Relaxed point defects in Hf5Al3N (P63/mcm)

Each is one defect in a periodic cell, named by the atoms that it adds and removes. Nearby atoms may have rearranged, and its site needn't be the most stable one. Unless it was free, the lattice is the bulk crystal's, which may come from another functional.

One N vacancy (Al18Hf30N5), relaxed in r2SCAN:
53
Lattice="8.0533 0 -5.6511 -4.0267 6.9744 -5.6511 4.0267 6.9744 5.6511" pbc="T T T"
N 4.027 6.974 -8.556
Hf 4.944 5.386 -7.036
Hf 2.193 6.974 -7.036
Hf 4.944 8.563 -7.036
Al 6.441 2.793 -6.841
Al -0.802 6.974 -6.841
Al 6.441 11.156 -6.841
Hf 3.876 2.412 -5.651
Hf 0.15 4.563 -5.651
N 4.027 6.974 -5.669
Hf 7.133 1.594 -4.159
Al 5.671 4.126 -4.21
Hf 3.118 5.4 -4.242
Hf -2.186 6.974 -4.159
Al 0.738 6.974 -4.21
Hf 5.845 6.974 -4.242
Hf 3.118 8.549 -4.242
Al 5.671 9.823 -4.21
Hf 7.133 12.355 -4.159
Al 1.62 2.807 -4.103
Al 8.839 6.974 -4.103
Al 1.62 11.142 -4.103
Hf 4.027 2.149 -2.826
Hf -0.152 4.562 -2.826
Hf 8.206 4.562 -2.826
N 4.027 6.974 -2.826
Hf -0.152 9.387 -2.826
Hf 8.206 9.387 -2.826
Hf 4.027 11.8 -2.826
Hf 0.92 1.594 -1.492
Al 6.433 2.807 -1.548
Al -0.786 6.974 -1.548
Hf 10.239 6.974 -1.492
Al 6.433 11.142 -1.548
Hf 0.92 12.355 -1.492
Al 2.382 4.126 -1.441
Hf 4.936 5.4 -1.409
Hf 2.209 6.974 -1.409
Al 7.316 6.974 -1.441
Hf 4.936 8.549 -1.409
Al 2.382 9.823 -1.441
Hf 4.177 2.412 0
Hf 7.903 4.563 0
Hf 0 4.823 0
N 4.027 6.974 0.018
Hf 0 9.126 0
Al 1.612 2.793 1.19
Al 8.855 6.974 1.19
Al 1.612 11.156 1.19
Hf 3.11 5.386 1.385
Hf 5.861 6.974 1.385
Hf 3.11 8.563 1.385
N 4.027 6.974 2.905
